Relaxed structures: I4/mmm Y2BiO2(103) on Fm-3m PtIn2(111)

3 cells of Y2BiO2(103) on 6 of PtIn2(111), with [31-1] along [10-1]; the film is strained by +4.0% and −0.5% in the plane and −1.8% along its normal. The learned potential PET-MAD placed the film on the substrate, for up to three pairs of terminations. DFT then relaxed up to 6 Å on each side of the interface, with the rest of the substrate held and the rest of the film rigid, and the same atoms of each slab alone.

The interface (12 Bi, 48 In, 24 O, 24 Pt and 24 Y atoms), relaxed in r2SCAN+rVV10:
132
Lattice="-9.0322 0 0 2.2581 -11.7332 0 0 0 38.4" pbc="T T F"
In -6.769 -9.125 6.868
In -2.253 -9.125 6.868
In -4.511 -5.214 6.868
In 0.005 -5.214 6.868
In -6.769 -1.303 6.868
In -2.253 -1.303 6.868
Pt -4.511 -7.822 7.704
Pt 0.005 -7.822 7.704
Pt -6.769 -3.911 7.704
Pt -2.253 -3.911 7.704
Pt -9.027 0 7.704
Pt -4.511 0 7.704
In -4.511 -10.428 8.63
In 0.005 -10.428 8.63
In -6.769 -6.517 8.63
In -2.253 -6.517 8.63
In -4.511 -2.606 8.63
In 0.005 -2.606 8.63
In -6.771 -11.732 10.47
In -2.255 -11.732 10.47
In -4.513 -7.82 10.47
In 0.003 -7.82 10.47
In -6.771 -3.909 10.47
In -2.255 -3.909 10.47
Pt -4.516 -10.43 11.386
Pt 0 -10.43 11.386
Pt -6.774 -6.519 11.386
Pt -2.258 -6.519 11.386
Pt -4.516 -2.607 11.386
Pt 0 -2.607 11.386
In -6.774 -9.126 12.308
In -2.258 -9.126 12.308
In -4.516 -5.215 12.308
In 0 -5.215 12.308
In -6.774 -1.304 12.308
In -2.258 -1.304 12.308
In -4.516 -10.43 14.151
In 0 -10.43 14.151
In -6.774 -6.519 14.151
In -2.258 -6.519 14.151
In -4.516 -2.607 14.151
In 0 -2.607 14.151
Pt -6.782 -9.111 15.057
Pt -2.286 -9.126 15.103
Pt -4.523 -5.203 15.054
Pt -0.008 -5.2 15.076
Pt -6.757 -1.296 15.105
Pt -2.264 -1.301 15.086
In -6.769 -11.726 15.941
In -2.247 -11.722 16.04
In -4.544 -7.798 16.021
In -0.018 -7.831 15.963
In -6.79 -3.907 16.003
In -2.294 -3.903 16.041
In -6.761 -9.154 17.793
In -0.078 -5.251 17.797
In -4.55 -5.208 17.806
In -2.261 -1.354 17.844
In -2.366 -9.146 17.852
In -6.594 -1.399 17.865
Pt -0.104 -7.863 18.691
Pt -8.888 -0.114 18.654
Pt -4.635 -7.817 18.795
Pt -6.788 -4.029 18.775
Pt -2.146 -11.727 18.853
Pt -2.366 -3.875 18.863
In 0.175 -10.439 19.309
In 0.02 -2.688 19.306
In -2.34 -6.474 19.407
In -4.478 -10.484 19.542
In -6.926 -6.552 19.573
In -4.59 -2.617 19.768
O 1.195 -10.677 21.446
O -0.059 -2.843 21.52
Bi -4.447 -6.916 21.704
O 0.991 -6.756 21.679
Y -8.857 -0.687 21.953
Y -2.135 -3.347 22.061
Y -0.846 -11.175 22.211
Y -1.156 -7.169 22.221
Y -7.878 -4.572 22.165
Y -7.241 -8.742 22.275
Bi -4.143 -10.014 22.445
Bi -5.744 -2.048 22.487
O -1.869 -1.221 22.723
O -0.923 -5.069 22.823
O -0.302 -9.064 22.883
O -2.662 -3.463 24.237
O -1.839 -7.303 24.336
O -1.115 -11.257 24.367
Y -1.442 -5.187 25.021
Y -2.206 -1.354 24.96
Y -3.144 -11.682 25.121
Y -0.696 -9.127 25.073
Y -3.883 -7.743 25.096
Y -4.674 -3.818 25.1
Bi -6.622 -10.482 25.244
Bi -7.308 -6.532 25.193
Bi -8.126 -2.598 25.24
O -3.512 -5.638 25.729
O -2.745 -9.543 25.768
O -4.219 -1.748 25.785
O -4.273 -7.847 27.273
O -5.025 -3.936 27.273
O -5.778 -0.024 27.273
Bi 0.28 -10.893 27.857
Y -6.331 -8.269 27.914
Bi -0.472 -6.982 27.857
Y -7.084 -4.358 27.914
Bi -1.225 -3.071 27.857
Y -7.837 -0.447 27.914
Y -3.102 -9.649 27.956
Y -3.855 -5.737 27.956
Y -4.607 -1.826 27.956
O -5.182 -10.07 28.622
O -5.934 -6.159 28.622
O -6.687 -2.248 28.622
O -6.646 -8.335 30.152
O -7.399 -4.424 30.152
O -8.152 -0.512 30.152
Y -5.51 -10.145 30.75
Y -6.263 -6.234 30.75
Y -7.015 -2.323 30.75
Bi -2.101 -11.457 30.76
Bi -2.854 -7.545 30.76
Bi -3.607 -3.635 30.76
Y 0.359 -8.725 30.882
Y -0.393 -4.814 30.882
Y -1.146 -0.903 30.882
O 1.501 -10.536 31.538
O 0.748 -6.625 31.538
O -0.005 -2.713 31.538

The strained slab of I4/mmm Y2BiO2(103) alone (12 Bi, 24 O and 24 Y atoms), relaxed in r2SCAN+rVV10:
60
Lattice="-9.0322 0 0 2.2581 -11.7332 0 0 0 24" pbc="T T F"
O 1.271 -10.789 6.973
O 0.543 -6.886 6.992
O -0.216 -2.956 6.98
Y 1.662 -8.716 7.634
Bi -4.896 -5.576 7.64
Y 0.912 -4.772 7.617
Y -8.862 -0.863 7.623
Bi -4.132 -9.87 7.734
Y -1.503 -7.268 7.743
Bi -5.594 -2.059 7.686
Y -0.763 -11.189 7.755
Y -2.253 -3.348 7.762
O -0.37 -9.08 8.348
O -1.118 -5.169 8.348
O -1.854 -1.242 8.361
O -1.131 -11.258 9.877
O -1.906 -7.352 9.856
O -2.619 -3.428 9.89
Y -3.199 -11.68 10.566
Y -0.747 -9.149 10.571
Y -3.965 -7.774 10.567
Y -1.498 -5.244 10.568
Y -4.694 -3.844 10.565
Y -2.238 -1.321 10.582
Bi -6.632 -10.436 10.711
Bi -7.414 -6.53 10.732
Bi -8.154 -2.626 10.73
O -2.784 -9.566 11.271
O -3.541 -5.664 11.263
O -4.279 -1.739 11.276
O -4.308 -7.865 12.758
O -5.061 -3.953 12.758
O -5.813 -0.042 12.758
Bi 0.245 -10.911 13.342
Bi -0.508 -7 13.342
Bi -1.261 -3.089 13.342
Y -3.137 -9.666 13.442
Y -6.367 -8.287 13.4
Y -3.89 -5.755 13.442
Y -7.119 -4.376 13.4
Y -4.643 -1.844 13.442
Y -7.872 -0.465 13.4
O -5.217 -10.088 14.108
O -5.97 -6.177 14.108
O -6.723 -2.266 14.108
O -6.682 -8.352 15.637
O -7.434 -4.441 15.637
O -8.187 -0.53 15.637
Bi -2.137 -11.475 16.245
Y -5.545 -10.163 16.235
Bi -2.89 -7.563 16.245
Y -6.298 -6.252 16.235
Bi -3.642 -3.652 16.245
Y -7.051 -2.341 16.235
Y 0.324 -8.743 16.368
Y -0.429 -4.832 16.368
Y -1.181 -0.921 16.368
O 1.465 -10.554 17.023
O 0.713 -6.643 17.023
O -0.04 -2.731 17.023
